Tetragonal Na4SrSe2F2 from first principles

This crystal was derived from Na4SrTe2F2 (P4/mmm; itself a randomly generated crystal) by replacing Te by Se.

We optimised the atoms and lattice with plane-wave PBE+D3(BJ) in Quantum ESPRESSO, keeping the symmetry. We then ran the hybrid HSE06@PBE (GPAW) on the result. For comparison we relaxed it with the machine-learned potential PET-MAD-S 1.6+D3(BJ).

Computing times, on virtual CPUs of a shared server
Method | k-points | One run
PBE+D3(BJ) (Quantum ESPRESSO) | 5×5×2 | 3.8 min on 1 CPU
r2SCAN+D3(BJ) (VASP) | 5×5×2 | not given
HSE06@PBE (GPAW) | 3×3×1 | not given
PET-MAD-S 1.6+D3(BJ) | n/a | under 1 s on 1 CPU
One run is the wall time to compute the 9-atom cell from scratch, at fixed geometry with those k-points, plus any analysis of its bands, orbitals and charges, which differs between methods.

Property | Method and value
Band gap (eV) | PBE+D3(BJ) gives 1.41, HSE06@PBE gives 2.29
Formation energy (eV/atom) | PBE+D3(BJ) gives −1.759, PET-MAD-S 1.6+D3(BJ) gives −1.986
Volume per atom (Å³) | PBE+D3(BJ) gives 26.91, PET-MAD-S 1.6+D3(BJ) gives 25.99
Harmonic-mean electron mass (m_e) | PBE+D3(BJ) gives 0.419
Harmonic-mean hole mass (m_e) | PBE+D3(BJ) gives 1.38
Highest TO phonon at Γ (cm⁻¹) | PBE+D3(BJ) gives 282, PET-MAD-S 1.6+D3(BJ) gives 288

In PBE+D3(BJ) the gap is indirect; the valence edge is mainly Se p.

At 0 K, PBE+D3(BJ) finds it unstable, with imaginary vibration at the zone centre (down to 26i cm⁻¹).

The crystal is tetragonal (P4/mmm). Its primitive cell in POSCAR format:
Na4SrSe2F2
1.0
4.3545 0 0
0 4.3545 0
0 0 12.7732
F Na Sr Se
2 4 1 2
Direct
0 0 0.8101
0 0 0.1899
0.5 0 0.1374
0 0.5 0.1374
0.5 0 0.8626
0 0.5 0.8626
0.5 0.5 0.5
0.5 0.5 0
0 0 0.5

Na has 2 F at 2.28 and 2 Se at 2.80 Å; Sr has 4 Se at 3.08 Å.